Relaxed structures from a DFT study of W at the coincidence interface of Ru(0001) with TiN(001)

They can include metastable forms and reference structures, such as a clean host or a free molecule. Learned potentials proposed many of the starting structures, and made any amorphous part.

A periodic cell (N44Ru95Ti44W), relaxed in r2SCAN with the first 38 atoms held:
184
Lattice="-2.7043 9.368 0 -10.8172 0 0 -0.429 -0.5017 21.4518" pbc="T T T"
Ti -2.168 0.465 18.149
N -4.201 0.799 18.135
Ti -6.295 1.341 18.107
N -8.354 1.766 18.148
Ti -3.885 2.95 18.144
N -5.932 3.42 18.097
Ti -7.97 3.885 18.119
Ti -5.561 5.494 18.135
N -7.658 6.037 18.132
Ti -9.691 6.379 18.146
N -5.207 7.596 18.126
Ti -7.274 8.098 18.121
N -9.36 8.602 18.129
N -10.891 -0.011 18.208
Ti -10.409 2.086 18.245
N -1.807 2.53 18.185
N -10.05 4.297 18.181
Ti -12.274 4.745 18.24
N -3.506 5.061 18.154
N -11.797 6.827 18.204
Ti -3.165 7.312 18.187
Ti -11.395 8.887 18.195
Ru -6.598 -0.209 20.249
Ru -7.976 2.171 20.239
Ru -5.228 7.061 20.241
Ru -3.906 0.036 20.282
Ru -2.406 2.287 20.295
Ru -9.383 4.516 20.277
Ru -3.836 4.66 20.254
Ru -7.951 6.779 20.281
Ru -1.024 -0.087 20.388
Ru -5.298 2.245 20.419
Ru -6.622 4.506 20.42
Ru -10.725 6.883 20.445
Ru -9.309 -0.116 20.604
Ru -13.286 6.917 20.571
Ru -10.657 2.24 20.667
Ru -11.979 4.565 20.661
Ru -4.795 1.173 0.983
Ru -2.081 1.173 1.022
Ru -6.157 3.498 1.038
Ru -3.441 3.528 1.034
Ru -7.5 5.831 1.011
Ru -4.794 5.886 1.008
Ru -8.833 8.172 0.998
Ru -6.149 8.228 0.954
Ru -7.465 1.166 1.063
Ru -8.822 3.531 1.118
Ru -10.177 5.873 1.147
Ru -2.12 5.858 1.145
Ru -3.457 8.204 1.058
Ru -10.218 1.18 1.202
Ru -11.588 3.51 1.196
Ru -11.553 8.213 1.183
Ru -8.845 0.398 3.244
Ru -6.131 0.386 3.162
Ru -3.441 0.387 3.157
Ru -0.759 0.384 3.238
Ru -7.489 2.727 3.18
Ru -4.784 2.731 3.176
Ru -2.112 2.718 3.2
Ru -8.841 5.082 3.196
Ru -6.13 5.08 3.178
Ru -3.463 5.071 3.186
Ru -12.919 7.425 3.243
Ru -10.194 7.426 3.215
Ru -7.48 7.423 3.16
Ru -4.808 7.424 3.162
Ru -10.203 2.749 3.253
Ru -11.557 5.088 3.257
Ru -7.504 1.172 5.329
Ru -4.773 1.174 5.289
Ru -8.855 3.522 5.347
Ru -6.14 3.506 5.288
Ru -7.496 5.854 5.283
Ru -4.768 5.883 5.336
Ru -8.85 8.195 5.295
Ru -6.117 8.215 5.314
Ru -10.208 1.179 5.386
Ru -2.081 1.181 5.382
Ru -11.568 3.509 5.367
Ru -3.418 3.532 5.359
Ru -10.206 5.872 5.363
Ru -2.096 5.868 5.367
Ru -11.569 8.213 5.384
Ru -3.441 8.2 5.385
Ru -7.478 7.416 7.347
Ru -6.142 0.391 7.361
Ru -7.521 2.73 7.397
Ru -4.762 2.736 7.398
Ru -8.87 5.074 7.425
Ru -6.113 5.082 7.351
Ru -8.846 0.414 7.549
Ru -3.441 0.387 7.486
Ru -2.084 2.728 7.541
Ru -10.198 2.784 7.533
Ru -11.536 5.089 7.506
Ru -3.447 5.078 7.511
Ru -10.234 7.434 7.484
Ru -4.813 7.414 7.536
W -0.731 0.376 7.604
Ru -12.888 7.419 7.562
Ru -6.148 3.527 9.339
Ru -7.473 5.858 9.334
Ru -4.843 1.182 9.431
Ru -8.819 8.216 9.395
Ru -7.404 1.222 9.556
Ru -11.502 3.577 9.577
Ru -2.016 5.837 9.579
Ru -6.279 8.186 9.613
Ru -10.161 1.313 9.715
Ru -3.475 3.445 9.749
Ru -8.742 3.588 9.734
Ru -4.906 5.807 9.719
Ru -3.402 8.039 9.728
Ru -2.106 1.058 9.761
Ru -10.155 5.924 9.764
Ru -11.531 8.309 9.755
Ti -4.145 0.801 11.823
N -6.33 1.283 11.805
Ti -5.849 3.376 11.767
N -8.08 3.812 11.823
N -5.508 5.579 11.826
Ti -7.722 6.027 11.755
N -7.237 8.123 11.802
Ti -9.438 8.592 11.805
Ti -10.86 0.014 11.883
N -2.102 0.516 11.883
Ti -8.438 1.73 11.857
N -10.475 2.071 11.883
Ti -1.749 2.626 11.884
N -3.805 3.049 11.853
Ti -10.163 4.223 11.885
N -12.201 4.695 11.925
Ti -3.425 5.161 11.865
N -9.777 6.343 11.855
Ti -11.84 6.766 11.901
N -3.114 7.314 11.887
Ti -5.146 7.642 11.868
N -11.473 8.875 11.875
N -4.212 0.866 13.916
Ti -6.304 1.306 13.925
N -8.389 1.709 13.946
Ti -3.836 2.995 13.945
N -5.937 3.42 13.892
Ti -8.016 3.866 13.91
Ti -5.567 5.523 13.915
N -7.651 5.97 13.897
Ti -9.738 6.386 13.95
N -5.193 7.68 13.946
Ti -7.286 8.087 13.926
N -9.369 8.523 13.917
N -10.845 0.011 13.974
Ti -2.118 0.466 13.964
Ti -10.481 2.106 13.991
N -1.747 2.572 13.978
N -10.11 4.259 13.974
Ti -12.201 4.701 14.003
N -3.47 5.129 13.963
N -11.831 6.818 13.975
Ti -3.104 7.286 13.991
Ti -11.463 8.914 13.971
Ti -4.209 0.827 16.021
N -6.298 1.294 16.033
N -3.844 2.982 16.049
Ti -5.929 3.414 16.009
N -8.019 3.852 16.032
N -5.565 5.54 16.034
Ti -7.649 6.004 16.019
Ti -5.193 7.645 16.044
N -7.284 8.101 16.034
Ti -9.37 8.564 16.035
Ti -10.844 0.024 16.083
N -2.119 0.432 16.066
Ti -8.389 1.725 16.055
N -10.479 2.141 16.11
Ti -1.747 2.588 16.095
Ti -10.113 4.244 16.095
N -12.193 4.69 16.118
Ti -3.478 5.116 16.067
N -9.739 6.402 16.058
Ti -11.825 6.806 16.08
N -3.099 7.245 16.094
N -11.464 8.956 16.087

A periodic cell (N44Ru95Ti44W), relaxed in r2SCAN with the first 38 atoms held:
184
Lattice="-2.7043 9.368 0 -10.8172 0 0 -0.429 -0.5017 21.4518" pbc="T T T"
Ti -2.168 0.465 18.149
N -4.201 0.799 18.135
Ti -6.295 1.341 18.107
N -8.354 1.766 18.148
Ti -3.885 2.95 18.144
N -5.932 3.42 18.097
Ti -7.97 3.885 18.119
Ti -5.561 5.494 18.135
N -7.658 6.037 18.132
Ti -9.691 6.379 18.146
N -5.207 7.596 18.126
Ti -7.274 8.098 18.121
N -9.36 8.602 18.129
N -10.891 -0.011 18.208
Ti -10.409 2.086 18.245
N -1.807 2.53 18.185
N -10.05 4.297 18.181
Ti -12.274 4.745 18.24
N -3.506 5.061 18.154
N -11.797 6.827 18.204
Ti -3.165 7.312 18.187
Ti -11.395 8.887 18.195
Ru -6.598 -0.209 20.249
Ru -7.976 2.171 20.239
Ru -5.228 7.061 20.241
Ru -3.906 0.036 20.282
Ru -2.406 2.287 20.295
Ru -9.383 4.516 20.277
Ru -3.836 4.66 20.254
Ru -7.951 6.779 20.281
Ru -1.024 -0.087 20.388
Ru -5.298 2.245 20.419
Ru -6.622 4.506 20.42
Ru -10.725 6.883 20.445
Ru -9.309 -0.116 20.604
Ru -13.286 6.917 20.571
Ru -10.657 2.24 20.667
Ru -11.979 4.565 20.661
Ru -4.797 1.173 0.983
Ru -2.082 1.172 1.025
Ru -6.159 3.495 1.036
Ru -3.441 3.524 1.034
Ru -7.5 5.831 1.011
Ru -4.797 5.888 1.011
Ru -8.837 8.172 0.996
Ru -6.15 8.228 0.956
Ru -7.468 1.165 1.065
Ru -8.825 3.528 1.12
Ru -10.179 5.873 1.148
Ru -2.122 5.859 1.147
Ru -3.462 8.202 1.057
Ru -10.217 1.183 1.2
Ru -11.589 3.511 1.198
Ru -11.553 8.213 1.183
Ru -8.85 0.402 3.249
Ru -6.133 0.386 3.16
Ru -3.441 0.394 3.155
Ru -0.767 0.387 3.221
Ru -7.493 2.726 3.183
Ru -4.788 2.734 3.176
Ru -2.118 2.715 3.209
Ru -8.844 5.08 3.196
Ru -6.137 5.081 3.169
Ru -3.462 5.07 3.178
Ru -12.925 7.418 3.241
Ru -10.198 7.427 3.215
Ru -7.483 7.42 3.151
Ru -4.807 7.423 3.181
Ru -10.203 2.748 3.261
Ru -11.56 5.088 3.258
Ru -7.506 1.166 5.327
Ru -4.776 1.176 5.291
Ru -8.86 3.519 5.348
Ru -6.144 3.509 5.285
Ru -7.499 5.853 5.283
Ru -4.767 5.872 5.338
Ru -8.85 8.194 5.291
Ru -6.132 8.217 5.324
Ru -10.222 1.176 5.38
Ru -2.079 1.165 5.38
Ru -11.572 3.515 5.369
Ru -3.422 3.529 5.359
Ru -10.21 5.869 5.362
Ru -2.104 5.868 5.369
Ru -11.574 8.212 5.379
Ru -3.439 8.211 5.375
Ru -6.147 0.383 7.358
Ru -7.527 2.72 7.392
Ru -4.772 2.742 7.404
Ru -8.877 5.065 7.423
Ru -6.13 5.078 7.354
Ru -7.501 7.404 7.354
Ru -8.874 0.427 7.545
Ru -3.433 0.408 7.497
Ru -2.092 2.702 7.54
Ru -10.199 2.767 7.534
Ru -11.55 5.105 7.508
Ru -3.431 5.068 7.519
Ru -10.237 7.432 7.475
Ru -0.738 0.389 7.597
Ru -12.89 7.413 7.561
W -4.799 7.43 7.553
Ru -6.163 3.52 9.342
Ru -7.479 5.845 9.339
Ru -4.863 1.181 9.439
Ru -8.841 8.216 9.39
Ru -7.419 1.21 9.541
Ru -11.506 3.591 9.575
Ru -2.018 5.853 9.585
Ru -6.318 8.187 9.628
Ru -10.189 1.311 9.72
Ru -3.482 3.433 9.749
Ru -8.758 3.581 9.731
Ru -4.908 5.784 9.71
Ru -3.394 8.081 9.718
Ru -2.092 1.02 9.77
Ru -10.167 5.926 9.768
Ru -11.528 8.309 9.755
Ti -4.145 0.806 11.832
N -6.32 1.289 11.803
Ti -5.85 3.384 11.771
N -8.077 3.814 11.821
N -5.503 5.587 11.834
Ti -7.71 6.049 11.761
N -7.233 8.124 11.821
Ti -9.432 8.599 11.812
Ti -10.848 0.014 11.899
N -2.101 0.516 11.881
Ti -8.432 1.731 11.853
N -10.469 2.074 11.873
Ti -1.75 2.616 11.864
N -3.802 3.052 11.854
Ti -10.158 4.228 11.883
N -12.198 4.693 11.919
Ti -3.421 5.158 11.874
N -9.77 6.348 11.857
Ti -11.835 6.772 11.897
N -3.109 7.312 11.88
Ti -5.135 7.644 11.856
N -11.47 8.878 11.876
N -4.209 0.869 13.919
Ti -6.301 1.308 13.927
N -8.386 1.711 13.945
Ti -3.83 2.997 13.946
N -5.934 3.422 13.892
Ti -8.014 3.868 13.907
Ti -5.564 5.526 13.917
N -7.648 5.971 13.9
N -5.188 7.68 13.944
Ti -7.28 8.088 13.929
N -9.366 8.525 13.922
N -10.841 0.013 13.975
Ti -2.116 0.468 13.964
Ti -10.479 2.11 13.986
N -1.744 2.571 13.973
N -10.108 4.26 13.972
Ti -12.196 4.698 14
N -3.465 5.131 13.964
Ti -9.737 6.387 13.95
N -11.828 6.818 13.974
Ti -3.1 7.281 13.992
Ti -11.46 8.916 13.972
Ti -4.206 0.828 16.02
N -6.297 1.295 16.033
N -3.841 2.982 16.049
Ti -5.928 3.415 16.009
N -8.017 3.853 16.032
N -5.564 5.541 16.036
Ti -7.646 6.004 16.02
Ti -5.191 7.645 16.047
N -7.283 8.101 16.037
Ti -9.368 8.565 16.035
Ti -10.843 0.024 16.08
N -2.118 0.433 16.065
Ti -8.389 1.726 16.054
N -10.478 2.142 16.108
Ti -1.744 2.589 16.097
Ti -10.112 4.245 16.094
N -12.191 4.69 16.116
Ti -3.476 5.116 16.065
N -9.738 6.402 16.059
Ti -11.823 6.807 16.08
N -3.097 7.246 16.094
N -11.462 8.957 16.087

A periodic cell (N44Ru95Ti44W), relaxed in r2SCAN with the first 38 atoms held:
184
Lattice="-2.7043 9.368 0 -10.8172 0 0 -0.429 -0.5017 21.4518" pbc="T T T"
Ti -2.168 0.465 18.149
N -4.201 0.799 18.135
Ti -6.295 1.341 18.107
N -8.354 1.766 18.148
Ti -3.885 2.95 18.144
N -5.932 3.42 18.097
Ti -7.97 3.885 18.119
Ti -5.561 5.494 18.135
N -7.658 6.037 18.132
Ti -9.691 6.379 18.146
N -5.207 7.596 18.126
Ti -7.274 8.098 18.121
N -9.36 8.602 18.129
N -10.891 -0.011 18.208
Ti -10.409 2.086 18.245
N -1.807 2.53 18.185
N -10.05 4.297 18.181
Ti -12.274 4.745 18.24
N -3.506 5.061 18.154
N -11.797 6.827 18.204
Ti -3.165 7.312 18.187
Ti -11.395 8.887 18.195
Ru -6.598 -0.209 20.249
Ru -7.976 2.171 20.239
Ru -5.228 7.061 20.241
Ru -3.906 0.036 20.282
Ru -2.406 2.287 20.295
Ru -9.383 4.516 20.277
Ru -3.836 4.66 20.254
Ru -7.951 6.779 20.281
Ru -1.024 -0.087 20.388
Ru -5.298 2.245 20.419
Ru -6.622 4.506 20.42
Ru -10.725 6.883 20.445
Ru -9.309 -0.116 20.604
Ru -13.286 6.917 20.571
Ru -10.657 2.24 20.667
Ru -11.979 4.565 20.661
Ru -4.794 1.174 0.987
Ru -2.082 1.177 1.023
Ru -6.161 3.499 1.036
Ru -3.441 3.528 1.037
Ru -7.503 5.831 1.011
Ru -4.798 5.891 1.007
Ru -8.836 8.174 0.998
Ru -6.153 8.227 0.953
Ru -7.469 1.168 1.066
Ru -8.825 3.532 1.119
Ru -10.178 5.877 1.146
Ru -2.122 5.859 1.147
Ru -3.461 8.203 1.056
Ru -10.219 1.182 1.202
Ru -11.592 3.512 1.199
Ru -11.557 8.215 1.186
Ru -6.133 0.391 3.164
Ru -3.447 0.394 3.16
Ru -0.76 0.388 3.224
Ru -7.495 2.731 3.183
Ru -4.792 2.731 3.17
Ru -2.118 2.721 3.221
Ru -11.566 5.096 3.248
Ru -8.845 5.082 3.195
Ru -6.134 5.085 3.176
Ru -3.466 5.076 3.182
Ru -10.2 7.432 3.216
Ru -7.486 7.424 3.162
Ru -4.81 7.428 3.166
Ru -8.851 0.406 3.254
Ru -10.204 2.743 3.254
Ru -12.929 7.426 3.254
Ru -7.507 1.176 5.33
Ru -4.775 1.18 5.295
Ru -8.866 3.524 5.349
Ru -6.145 3.515 5.286
Ru -7.504 5.854 5.284
Ru -4.771 5.89 5.34
Ru -8.856 8.201 5.294
Ru -6.13 8.221 5.317
Ru -10.227 1.184 5.39
Ru -2.081 1.176 5.383
Ru -11.566 3.527 5.371
Ru -3.43 3.539 5.364
Ru -10.216 5.877 5.36
Ru -2.102 5.863 5.37
Ru -11.575 8.218 5.385
Ru -3.449 8.214 5.381
Ru -7.493 7.42 7.346
Ru -6.147 0.391 7.361
Ru -7.527 2.735 7.395
Ru -4.787 2.736 7.411
Ru -8.885 5.079 7.425
Ru -6.117 5.091 7.351
Ru -8.878 0.435 7.549
Ru -3.446 0.392 7.505
Ru -10.192 2.764 7.543
Ru -11.552 5.123 7.514
Ru -3.445 5.094 7.521
Ru -10.238 7.439 7.476
Ru -4.814 7.436 7.527
Ru -0.72 0.375 7.598
W -2.092 2.718 7.567
Ru -12.911 7.422 7.563
Ru -6.174 3.544 9.344
Ru -7.481 5.861 9.333
Ru -4.859 1.184 9.445
Ru -8.838 8.22 9.389
Ru -7.421 1.223 9.539
Ru -11.531 3.594 9.608
Ru -2.018 5.859 9.592
Ru -6.308 8.187 9.634
Ru -10.189 1.332 9.731
Ru -3.514 3.456 9.745
Ru -8.75 3.596 9.727
Ru -4.917 5.821 9.708
Ru -3.414 8.066 9.715
Ru -2.093 1.018 9.764
Ru -10.155 5.943 9.768
Ru -11.54 8.312 9.752
Ti -4.142 0.797 11.832
N -6.318 1.283 11.806
Ti -5.842 3.362 11.773
N -8.072 3.807 11.823
N -5.5 5.577 11.823
Ti -7.707 6.026 11.758
N -7.229 8.118 11.806
Ti -9.432 8.591 11.801
Ti -10.853 0.004 11.888
N -2.102 0.511 11.888
Ti -8.431 1.728 11.852
N -10.466 2.068 11.871
Ti -1.756 2.608 11.867
N -3.797 3.044 11.861
Ti -10.15 4.223 11.891
N -12.188 4.675 11.894
Ti -3.423 5.162 11.87
N -9.768 6.342 11.857
Ti -11.828 6.765 11.897
N -3.106 7.307 11.872
Ti -5.137 7.643 11.86
N -11.468 8.872 11.873
N -4.208 0.863 13.92
Ti -6.301 1.3 13.929
N -8.385 1.706 13.944
Ti -3.829 2.993 13.947
N -5.931 3.417 13.893
Ti -8.01 3.864 13.909
Ti -5.561 5.52 13.913
N -7.645 5.967 13.898
Ti -9.734 6.385 13.948
N -5.187 7.676 13.945
Ti -7.281 8.084 13.927
N -9.365 8.52 13.918
N -10.84 0.007 13.973
Ti -2.115 0.464 13.968
Ti -10.477 2.102 13.985
N -1.743 2.567 13.973
N -10.105 4.255 13.97
Ti -12.196 4.693 13.996
N -3.463 5.127 13.96
N -11.826 6.813 13.972
Ti -3.098 7.28 13.988
Ti -11.459 8.911 13.969
Ti -4.206 0.826 16.021
N -6.296 1.293 16.034
N -3.841 2.98 16.049
Ti -5.927 3.412 16.01
N -8.016 3.85 16.032
N -5.563 5.539 16.034
Ti -7.646 6.002 16.019
Ti -5.19 7.642 16.046
N -7.282 8.099 16.034
Ti -9.368 8.563 16.035
Ti -10.841 0.022 16.081
N -2.117 0.431 16.066
Ti -8.388 1.724 16.054
N -10.477 2.14 16.107
Ti -1.742 2.588 16.096
Ti -10.111 4.243 16.091
N -12.19 4.688 16.113
Ti -3.474 5.114 16.062
N -9.737 6.4 16.058
Ti -11.823 6.803 16.077
N -3.096 7.243 16.092
N -11.462 8.955 16.085

A periodic cell (N44Ru95Ti44W), relaxed in r2SCAN with the first 38 atoms held:
184
Lattice="-2.7043 9.368 0 -10.8172 0 0 -0.429 -0.5017 21.4518" pbc="T T T"
Ti -2.168 0.465 18.149
N -4.201 0.799 18.135
Ti -6.295 1.341 18.107
N -8.354 1.766 18.148
Ti -3.885 2.95 18.144
N -5.932 3.42 18.097
Ti -7.97 3.885 18.119
Ti -5.561 5.494 18.135
N -7.658 6.037 18.132
Ti -9.691 6.379 18.146
N -5.207 7.596 18.126
Ti -7.274 8.098 18.121
N -9.36 8.602 18.129
N -10.891 -0.011 18.208
Ti -10.409 2.086 18.245
N -1.807 2.53 18.185
N -10.05 4.297 18.181
Ti -12.274 4.745 18.24
N -3.506 5.061 18.154
N -11.797 6.827 18.204
Ti -3.165 7.312 18.187
Ti -11.395 8.887 18.195
Ru -6.598 -0.209 20.249
Ru -7.976 2.171 20.239
Ru -5.228 7.061 20.241
Ru -3.906 0.036 20.282
Ru -2.406 2.287 20.295
Ru -9.383 4.516 20.277
Ru -3.836 4.66 20.254
Ru -7.951 6.779 20.281
Ru -1.024 -0.087 20.388
Ru -5.298 2.245 20.419
Ru -6.622 4.506 20.42
Ru -10.725 6.883 20.445
Ru -9.309 -0.116 20.604
Ru -13.286 6.917 20.571
Ru -10.657 2.24 20.667
Ru -11.979 4.565 20.661
Ru -4.794 1.17 0.984
Ru -2.082 1.171 1.021
Ru -6.157 3.497 1.039
Ru -3.441 3.527 1.038
Ru -7.502 5.83 1.009
Ru -4.794 5.887 1.01
Ru -8.835 8.17 0.998
Ru -6.153 8.228 0.952
Ru -7.467 1.165 1.066
Ru -8.824 3.528 1.121
Ru -10.177 5.873 1.146
Ru -2.121 5.858 1.15
Ru -3.458 8.2 1.06
Ru -10.217 1.18 1.204
Ru -11.59 3.51 1.196
Ru -11.553 8.214 1.183
Ru -6.131 0.383 3.164
Ru -3.44 0.391 3.166
Ru -0.76 0.38 3.232
Ru -7.491 2.727 3.183
Ru -4.791 2.729 3.17
Ru -2.113 2.716 3.202
Ru -11.557 5.081 3.248
Ru -8.842 5.078 3.196
Ru -6.132 5.076 3.17
Ru -3.462 5.068 3.202
Ru -12.93 7.427 3.244
Ru -10.197 7.425 3.214
Ru -7.482 7.422 3.158
Ru -4.806 7.425 3.161
Ru -8.849 0.403 3.253
Ru -10.202 2.743 3.264
Ru -7.503 1.169 5.328
Ru -4.778 1.172 5.293
Ru -8.856 3.515 5.349
Ru -6.137 3.507 5.291
Ru -7.496 5.851 5.281
Ru -4.773 5.883 5.345
Ru -8.853 8.186 5.293
Ru -6.122 8.215 5.316
Ru -10.22 1.171 5.388
Ru -2.078 1.173 5.38
Ru -11.574 3.517 5.371
Ru -3.417 3.52 5.364
Ru -10.212 5.867 5.36
Ru -2.089 5.869 5.37
Ru -11.572 8.209 5.38
Ru -3.442 8.195 5.385
Ru -7.481 7.413 7.345
Ru -6.151 0.376 7.359
Ru -7.517 2.721 7.394
Ru -4.78 2.726 7.411
Ru -8.877 5.067 7.422
Ru -6.128 5.072 7.359
Ru -8.866 0.423 7.549
Ru -3.432 0.397 7.498
Ru -2.07 2.704 7.545
Ru -10.204 2.768 7.534
Ru -11.528 5.084 7.513
W -3.442 5.074 7.544
Ru -10.239 7.429 7.478
Ru -4.801 7.437 7.536
Ru -0.732 0.357 7.597
Ru -12.907 7.435 7.574
Ru -6.159 3.525 9.348
Ru -7.492 5.86 9.333
Ru -4.861 1.167 9.439
Ru -8.829 8.205 9.392
Ru -7.419 1.21 9.544
Ru -11.504 3.582 9.587
Ru -2.019 5.826 9.616
Ru -6.3 8.184 9.622
Ru -10.176 1.311 9.713
Ru -3.485 3.405 9.743
Ru -8.756 3.577 9.724
Ru -4.936 5.815 9.707
Ru -3.402 8.038 9.744
Ru -2.086 1.029 9.758
Ru -10.145 5.927 9.768
Ru -11.526 8.307 9.759
Ti -4.141 0.804 11.826
N -6.32 1.287 11.804
Ti -5.846 3.379 11.777
N -8.075 3.814 11.821
N -5.504 5.577 11.837
Ti -7.71 6.027 11.767
N -7.232 8.124 11.805
Ti -9.43 8.599 11.805
Ti -10.859 0.017 11.881
N -2.102 0.518 11.88
Ti -8.433 1.734 11.854
N -10.468 2.075 11.871
Ti -1.745 2.618 11.874
N -3.802 3.055 11.86
Ti -10.156 4.23 11.882
N -12.205 4.706 11.892
Ti -3.433 5.16 11.857
N -9.771 6.346 11.858
Ti -11.828 6.78 11.907
N -3.111 7.317 11.872
Ti -5.145 7.649 11.867
N -11.469 8.881 11.877
N -4.209 0.868 13.917
Ti -6.3 1.306 13.927
N -8.387 1.712 13.945
Ti -3.83 2.999 13.948
N -5.934 3.421 13.895
Ti -8.016 3.866 13.911
Ti -5.562 5.523 13.922
N -7.648 5.97 13.9
Ti -9.736 6.388 13.949
N -5.19 7.682 13.946
Ti -7.283 8.089 13.927
N -9.366 8.525 13.918
N -10.843 0.013 13.973
Ti -2.116 0.469 13.966
Ti -10.479 2.109 13.985
N -1.744 2.574 13.973
N -10.109 4.261 13.97
Ti -12.2 4.7 13.994
N -3.466 5.132 13.957
N -11.829 6.82 13.972
Ti -3.102 7.287 13.986
Ti -11.461 8.919 13.968
Ti -4.207 0.828 16.021
N -6.297 1.295 16.033
N -3.842 2.983 16.05
Ti -5.927 3.415 16.009
N -8.018 3.853 16.032
N -5.563 5.541 16.037
Ti -7.647 6.004 16.018
Ti -5.191 7.644 16.045
N -7.283 8.101 16.034
Ti -9.369 8.565 16.035
Ti -10.843 0.024 16.082
N -2.118 0.433 16.065
Ti -8.389 1.727 16.053
N -10.478 2.142 16.107
Ti -1.745 2.591 16.093
Ti -10.114 4.246 16.092
N -12.192 4.692 16.113
Ti -3.474 5.117 16.065
N -9.738 6.402 16.058
Ti -11.824 6.807 16.076
N -3.097 7.246 16.091
N -11.463 8.957 16.086

A periodic cell (N44Ru95Ti44W), relaxed in r2SCAN with the first 38 atoms held:
184
Lattice="-2.7043 9.368 0 -10.8172 0 0 -0.429 -0.5017 21.4518" pbc="T T T"
Ti -2.168 0.465 18.149
N -4.201 0.799 18.135
Ti -6.295 1.341 18.107
N -8.354 1.766 18.148
Ti -3.885 2.95 18.144
N -5.932 3.42 18.097
Ti -7.97 3.885 18.119
Ti -5.561 5.494 18.135
N -7.658 6.037 18.132
Ti -9.691 6.379 18.146
N -5.207 7.596 18.126
Ti -7.274 8.098 18.121
N -9.36 8.602 18.129
N -10.891 -0.011 18.208
Ti -10.409 2.086 18.245
N -1.807 2.53 18.185
N -10.05 4.297 18.181
Ti -12.274 4.745 18.24
N -3.506 5.061 18.154
N -11.797 6.827 18.204
Ti -3.165 7.312 18.187
Ti -11.395 8.887 18.195
Ru -6.598 -0.209 20.249
Ru -7.976 2.171 20.239
Ru -5.228 7.061 20.241
Ru -3.906 0.036 20.282
Ru -2.406 2.287 20.295
Ru -9.383 4.516 20.277
Ru -3.836 4.66 20.254
Ru -7.951 6.779 20.281
Ru -1.024 -0.087 20.388
Ru -5.298 2.245 20.419
Ru -6.622 4.506 20.42
Ru -10.725 6.883 20.445
Ru -9.309 -0.116 20.604
Ru -13.286 6.917 20.571
Ru -10.657 2.24 20.667
Ru -11.979 4.565 20.661
Ru -4.794 1.172 0.988
Ru -2.084 1.172 1.021
Ru -6.161 3.498 1.036
Ru -3.442 3.525 1.039
Ru -7.502 5.828 1.008
Ru -4.796 5.885 1.008
Ru -8.836 8.172 1
Ru -6.154 8.227 0.955
Ru -7.469 1.166 1.064
Ru -8.826 3.528 1.12
Ru -10.18 5.872 1.148
Ru -2.121 5.858 1.148
Ru -3.462 8.202 1.058
Ru -10.217 1.181 1.2
Ru -11.59 3.512 1.196
Ru -11.557 8.212 1.186
Ru -6.134 0.383 3.155
Ru -3.442 0.389 3.179
Ru -0.761 0.376 3.219
Ru -7.494 2.727 3.181
Ru -4.788 2.733 3.167
Ru -2.124 2.717 3.203
Ru -8.846 5.077 3.196
Ru -6.134 5.083 3.176
Ru -3.466 5.066 3.189
Ru -10.2 7.425 3.216
Ru -7.489 7.422 3.154
Ru -4.805 7.422 3.157
Ru -8.851 0.402 3.252
Ru -10.205 2.743 3.26
Ru -11.561 5.09 3.257
Ru -12.929 7.423 3.254
Ru -7.504 1.17 5.326
Ru -4.787 1.173 5.299
Ru -8.863 3.513 5.349
Ru -6.145 3.511 5.287
Ru -7.503 5.853 5.282
Ru -4.77 5.88 5.34
Ru -8.854 8.194 5.293
Ru -6.129 8.202 5.314
Ru -10.224 1.174 5.384
Ru -2.076 1.177 5.376
Ru -11.575 3.517 5.365
Ru -3.423 3.518 5.361
Ru -10.212 5.869 5.362
Ru -2.101 5.863 5.37
Ru -11.574 8.209 5.383
Ru -3.452 8.207 5.381
Ru -6.166 0.37 7.368
Ru -7.523 2.722 7.392
Ru -4.778 2.747 7.404
Ru -8.884 5.063 7.423
Ru -6.121 5.086 7.353
Ru -7.503 7.412 7.352
Ru -8.871 0.428 7.548
W -3.419 0.396 7.525
Ru -2.095 2.725 7.548
Ru -10.207 2.767 7.529
Ru -11.542 5.1 7.51
Ru -3.448 5.06 7.514
Ru -10.238 7.423 7.477
Ru -4.792 7.417 7.534
Ru -0.714 0.359 7.592
Ru -12.915 7.426 7.561
Ru -6.166 3.53 9.344
Ru -7.485 5.846 9.335
Ru -8.832 8.199 9.401
Ru -7.426 1.215 9.543
Ru -4.872 1.174 9.451
Ru -11.513 3.583 9.577
Ru -2.016 5.854 9.578
Ru -6.294 8.16 9.64
Ru -10.174 1.32 9.714
Ru -8.757 3.575 9.726
Ru -4.916 5.803 9.71
Ru -3.413 8.061 9.722
Ru -2.059 1.06 9.756
Ru -3.487 3.422 9.757
Ru -10.166 5.924 9.774
Ru -11.542 8.303 9.752
Ti -4.129 0.803 11.819
N -6.325 1.294 11.809
Ti -5.848 3.386 11.775
N -8.078 3.816 11.821
N -5.504 5.582 11.825
Ti -7.719 6.036 11.761
N -7.229 8.126 11.808
Ti -9.436 8.607 11.801
Ti -10.856 0.015 11.885
N -2.101 0.518 11.885
Ti -8.436 1.738 11.856
N -10.472 2.076 11.873
Ti -1.744 2.627 11.886
N -3.802 3.051 11.854
Ti -10.159 4.227 11.887
N -12.197 4.693 11.923
Ti -3.422 5.159 11.861
N -9.773 6.35 11.857
Ti -11.833 6.768 11.897
N -3.11 7.313 11.871
Ti -5.136 7.638 11.87
N -11.47 8.879 11.872
N -4.209 0.868 13.917
Ti -6.3 1.305 13.922
N -8.388 1.713 13.947
Ti -3.832 2.996 13.945
N -5.934 3.423 13.892
Ti -8.013 3.868 13.911
Ti -5.563 5.526 13.917
N -7.648 5.972 13.899
Ti -9.737 6.391 13.949
N -5.189 7.68 13.947
Ti -7.283 8.091 13.926
N -9.366 8.526 13.917
N -10.842 0.012 13.973
Ti -2.116 0.464 13.966
Ti -10.479 2.107 13.988
N -1.744 2.573 13.977
N -10.107 4.261 13.974
Ti -12.199 4.702 14.003
N -3.466 5.131 13.961
N -11.828 6.819 13.974
Ti -3.098 7.286 13.989
Ti -11.461 8.917 13.97
Ti -4.208 0.828 16.023
N -6.297 1.295 16.032
N -3.842 2.983 16.049
Ti -5.927 3.414 16.009
N -8.017 3.853 16.032
N -5.563 5.541 16.035
Ti -7.647 6.004 16.019
Ti -5.191 7.645 16.044
N -7.283 8.101 16.034
Ti -9.368 8.567 16.035
Ti -10.842 0.024 16.081
N -2.118 0.432 16.066
Ti -8.388 1.725 16.054
N -10.478 2.142 16.108
Ti -1.745 2.589 16.094
Ti -10.113 4.245 16.094
N -12.191 4.691 16.117
Ti -3.476 5.117 16.066
N -9.738 6.403 16.058
Ti -11.824 6.807 16.08
N -3.097 7.245 16.093
N -11.463 8.957 16.086
